Relaxed surfaces of Sr4Zn3Si17Al3 (R3c)

Miller indices refer to the conventional cell with roughly a = 14.7 Å, c = 18.0 Å. A slab's termination, or an adsorbate's site, needn't be the most stable one. Unless it was free, the lattice is the bulk crystal's, which may come from another functional.

A (11-20) slab (12 Al, 68 Si, 16 Sr and 12 Zn atoms), relaxed in r2SCAN:
108
Lattice="10.4606 0 0 -0.311 14.6798 0 0 0 30.2977" pbc="T T F"
Si 0.06 5.722 7.917
Si 5.148 1.505 8.132
Sr 2.548 3.628 8.401
Zn 7.592 11.197 8.487
Al 8.735 7.194 8.705
Si 6.803 0.057 8.828
Al 3.224 14.461 8.838
Si 1.424 7.339 8.961
Si 3.456 12.035 9.016
Si 9.181 9.599 9.073
Si 5.802 12.543 9.105
Si 1.103 9.593 9.184
Zn 10.402 1.85 9.912
Si 5.234 3.078 9.944
Si 10.33 4.26 9.856
Zn 5.094 5.494 9.934
Sr 4.959 9.318 10.036
Sr -0.11 12.676 10.046
Si 8.317 0.818 10.509
Si 7.175 6.489 10.544
Si 3.021 6.619 10.51
Si 2.034 0.803 10.558
Si 7.121 2.724 11.339
Si 8.496 4.63 11.319
Si 8.353 9.982 11.3
Al 6.915 12.02 11.343
Si 3.34 2.664 11.374
Al 1.802 4.598 11.422
Si 1.712 10.041 11.441
Si 3.035 12 11.381
Sr 5.228 0.022 11.587
Sr 10.292 7.341 11.635
Si 7.09 8.177 12.218
Si 3.015 8.234 12.299
Si 1.756 13.813 12.271
Si 8.177 13.935 12.308
Si 10.235 10.45 12.781
Si 4.918 11.592 12.819
Zn 5.06 9.194 13.315
Zn -0.267 12.856 13.32
Sr 0.032 1.759 13.552
Si 6.432 2.304 13.589
Si 4.026 2.384 13.622
Si 9.173 4.994 13.587
Sr 5.086 5.597 13.57
Si 1.09 5.079 13.731
Si 7.134 0.052 14.09
Si 1.756 7.35 14.123
Al 3.303 0.053 14.211
Al 8.376 7.317 14.178
Si -0.094 8.814 14.544
Si 4.99 13.246 14.545
Zn 7.785 3.686 15.12
Sr 7.581 11.094 15.102
Zn 2.554 3.686 15.178
Sr 2.351 11.094 15.196
Si 5.137 8.814 15.754
Si -0.24 13.246 15.753
Al 8.534 0.053 16.087
Al 3.146 7.317 16.12
Si 1.904 0.052 16.208
Si 6.986 7.35 16.174
Si 6.32 5.079 16.567
Sr 5.262 1.759 16.745
Si 1.202 2.304 16.709
Si 9.257 2.384 16.676
Si 3.942 4.994 16.711
Sr 10.316 5.597 16.728
Zn -0.17 9.194 16.983
Zn 4.963 12.856 16.978
Si 5.004 10.45 17.516
Si 10.148 11.592 17.479
Si 8.246 8.234 17.999
Si 6.987 13.813 18.026
Si 2.946 13.935 17.99
Si 1.86 8.177 18.08
Sr 10.458 0.022 18.71
Sr 5.062 7.341 18.663
Si 8.57 2.664 18.923
Al 7.032 4.598 18.875
Si 6.942 10.041 18.857
Si 8.266 12 18.917
Si 1.891 2.724 18.958
Si 3.266 4.63 18.979
Si 3.123 9.982 18.998
Al 1.684 12.02 18.954
Si 7.264 0.803 19.74
Si 3.087 0.818 19.789
Si 1.944 6.489 19.754
Si 8.252 6.619 19.788
Sr 10.189 9.318 20.262
Sr 5.121 12.676 20.252
Zn 5.171 1.85 20.386
Si 0.004 3.078 20.354
Si 5.1 4.26 20.441
Zn 10.324 5.494 20.364
Si 6.333 9.593 21.114
Si 3.951 9.599 21.225
Si 0.571 12.543 21.192
Si 6.654 7.339 21.337
Si 8.686 12.035 21.281
Si 1.573 0.057 21.47
Al 8.455 14.461 21.46
Al 3.505 7.194 21.592
Zn 2.361 11.197 21.81
Sr 7.778 3.628 21.897
Si 10.378 1.505 22.166
Si 5.291 5.722 22.381

A (11-20) slab (12 Al, 68 Si, 16 Sr and 12 Zn atoms), relaxed in r2SCAN with the first 44 atoms held:
108
Lattice="10.4606 0 0 -0.311 14.6798 0 0 0 30.1327" pbc="T T F"
Si 3.026 8.209 12.205
Si 1.683 13.771 12.161
Si 7.072 8.143 12.328
Si 8.15 13.952 12.415
Si -0.146 10.402 12.878
Si 4.852 11.58 12.92
Sr 0.159 1.772 13.293
Zn 5.033 9.17 13.296
Zn 10.181 12.842 13.289
Sr 5.065 5.612 13.463
Si 3.969 2.378 13.595
Si 6.346 2.297 13.655
Si 1.097 5.041 13.677
Si 9.194 4.962 13.652
Al 3.216 0.04 14.141
Si 1.8 7.295 14.053
Si 7.039 0.056 14.156
Al 8.431 7.284 14.239
Si -0.011 8.747 14.582
Si 4.889 13.267 14.577
Sr 7.566 11.115 14.981
Zn 2.537 3.662 15.152
Zn 7.768 3.662 15.157
Sr 2.336 11.115 15.327
Si 5.219 8.747 15.727
Si 10.12 13.267 15.731
Al 3.201 7.284 16.069
Al 8.447 0.04 16.167
Si 1.809 0.056 16.153
Si 7.03 7.295 16.256
Si 6.327 5.041 16.631
Si 1.116 2.297 16.654
Si 9.199 2.378 16.713
Si 3.963 4.962 16.656
Sr 10.295 5.612 16.846
Sr 5.389 1.772 17.015
Zn 10.263 9.17 17.012
Zn 4.951 12.842 17.019
Si 5.084 10.402 17.43
Si 10.082 11.58 17.389
Si 2.92 13.952 17.894
Si 1.841 8.143 17.98
Si 8.256 8.209 18.103
Si 6.913 13.771 18.147
Si -0.048 5.466 7.718
Si 5.307 1.637 8.07
Zn 2.163 11.097 8.241
Zn 7.658 11.05 8.312
Sr 2.574 3.763 8.368
Al 3.574 0.029 8.728
Si 6.954 0.175 8.837
Al 8.82 6.944 8.84
Si 1.195 7.092 8.96
Si 0.87 9.401 9.136
Si 3.853 12.369 9.123
Si 6.183 12.605 9.132
Si 9.019 9.403 9.18
Si 10.276 4.241 9.838
Zn 10.383 1.847 9.9
Zn 5.095 5.508 9.929
Si 5.251 3.101 9.966
Sr 10.071 12.726 10.049
Sr 5.094 9.261 10.071
Si 3.003 6.609 10.388
Si 2.018 0.796 10.483
Si 8.315 0.861 10.637
Si 7.151 6.447 10.656
Si 3.318 2.657 11.333
Si 1.684 10.004 11.347
Si 7.088 2.742 11.43
Al 1.791 4.606 11.363
Si 8.5 4.614 11.389
Si 8.359 9.952 11.424
Si 3.028 11.975 11.354
Al 6.909 11.984 11.47
Sr 5.219 0.02 11.555
Sr 10.264 7.34 11.73
Sr 10.413 0.041 18.629
Sr 5.048 7.294 18.615
Al 1.657 11.988 18.794
Si 1.853 2.713 18.909
Si 3.253 4.612 18.93
Al 7.033 4.598 18.945
Si 3.122 9.981 18.871
Si 6.911 10.005 18.904
Si 8.539 2.626 18.986
Si 8.255 11.953 18.981
Si 3.084 0.822 19.73
Si 2.003 6.505 19.719
Si 7.312 0.742 19.883
Si 8.296 6.599 19.888
Sr -0.026 9.326 20.316
Sr 4.862 12.683 20.306
Zn 5.183 1.817 20.448
Si 0.011 3.045 20.386
Zn -0.057 5.487 20.411
Si 5.047 4.237 20.459
Si 0.581 12.658 20.937
Si 5.935 9.349 20.976
Si 3.63 9.881 21.251
Si 8.795 11.981 21.344
Si 1.5 0.097 21.385
Si 6.591 7.232 21.375
Al 3.604 7.405 21.511
Al 8.69 14.436 21.529
Sr 7.797 3.704 21.927
Si 0.005 1.616 22.344
Si 5.158 5.682 22.424

A (01-12) slab (12 Al, 68 Si, 16 Sr and 12 Zn atoms), relaxed in r2SCAN with the first 44 atoms held:
108
Lattice="10.4606 0 0 0 14.903 0 0 0 30.0798" pbc="T T F"
Si 7.124 8.228 12.134
Si 3.078 8.352 12.067
Si 8.308 14.003 12.067
Si 1.894 14.126 12.134
Si 10.161 10.605 12.671
Si 4.931 11.75 12.671
Sr 10.146 1.865 13.036
Sr 4.916 5.587 13.036
Zn 5.117 9.319 13.094
Zn 10.347 13.035 13.094
Si 3.959 2.226 13.562
Si 6.336 2.167 13.643
Si 9.189 5.225 13.562
Si 1.106 5.285 13.643
Si 1.774 7.554 13.906
Si 7.005 14.8 13.906
Si 3.213 0 13.957
Si 8.444 7.452 13.957
Si 10.295 8.901 14.327
Si 5.065 13.454 14.327
Zn 2.538 3.728 14.927
Zn 7.768 3.723 14.927
Sr 2.584 11.004 15.04
Sr 7.814 11.35 15.04
Si 5.298 8.943 15.505
Si 0.068 13.412 15.505
Si 1.876 0 15.891
Al 3.239 7.549 15.876
Si 7.106 7.452 15.891
Al 8.47 14.805 15.876
Si 1.111 2.224 16.227
Si 6.342 5.227 16.227
Si 9.208 2.249 16.306
Si 3.978 5.203 16.306
Zn 10.429 9.312 16.767
Zn 5.199 13.042 16.767
Sr 5.24 2.034 16.877
Sr 0.01 5.417 16.877
Si 5.26 10.6 17.192
Si 0.03 11.754 17.192
Si 8.467 8.184 17.696
Si 3.236 14.17 17.696
Si 1.999 8.438 17.877
Si 7.229 13.917 17.877
Si 5.171 1.691 7.821
Si 10.286 5.79 7.847
Sr 7.715 3.726 8.242
Al 3.558 14.879 8.596
Si 6.631 0.084 8.719
Si 1.33 7.37 8.674
Al 8.764 7.587 8.659
Si 8.776 10.039 8.793
Si 3.594 12.416 8.789
Si 0.607 9.479 9.082
Si 5.898 12.878 9.086
Zn 10.351 1.892 9.703
Zn 5.042 5.571 9.699
Si 5.068 3.126 9.776
Si 10.355 4.335 9.777
Sr 5.171 9.626 9.849
Sr 10.413 12.746 9.847
Si 8.27 0.73 10.292
Si 3.007 6.77 10.262
Si 1.98 0.892 10.421
Si 7.188 6.56 10.412
Si 8.326 10.093 11.178
Al 1.711 10.223 11.206
Al 6.943 12.13 11.224
Si 3.101 12.267 11.159
Si 3.275 2.71 11.293
Al 7.043 2.736 11.315
Al 1.862 4.723 11.251
Si 8.506 4.747 11.282
Sr 5.086 0.043 11.453
Sr 10.337 7.389 11.463
Si 8.55 2.684 18.547
Al 1.863 2.777 18.501
Sr 0 0.005 18.603
Si 3.346 4.746 18.574
Al 7.14 4.678 18.559
Sr 5.159 7.464 18.552
Al 7.223 10.144 18.676
Si 3.39 10.173 18.716
Al 1.979 12.221 18.701
Si 8.64 12.189 18.702
Si 7.328 0.821 19.449
Si 3.142 0.84 19.49
Si 2.12 6.625 19.48
Si 8.425 6.615 19.483
Si 10.333 3.162 20.038
Si 5.172 4.274 20.043
Sr 10.361 9.341 19.997
Sr 5.093 13.033 20.011
Zn 5.25 1.838 20.127
Zn 0.03 5.583 20.16
Si 9.349 12.801 20.932
Si 4.03 9.541 20.962
Si 6.384 9.584 20.996
Si 1.239 12.885 21.037
Si 7.008 7.361 21.22
Si 8.539 0.069 21.347
Si 10.45 1.338 21.52
Si 5.118 6.132 21.468
Si 3.115 7.394 21.513
Si 2.073 0.151 21.568
Sr 2.568 3.415 21.599
Zn 7.868 11.197 21.733
Zn 2.601 11.18 21.755
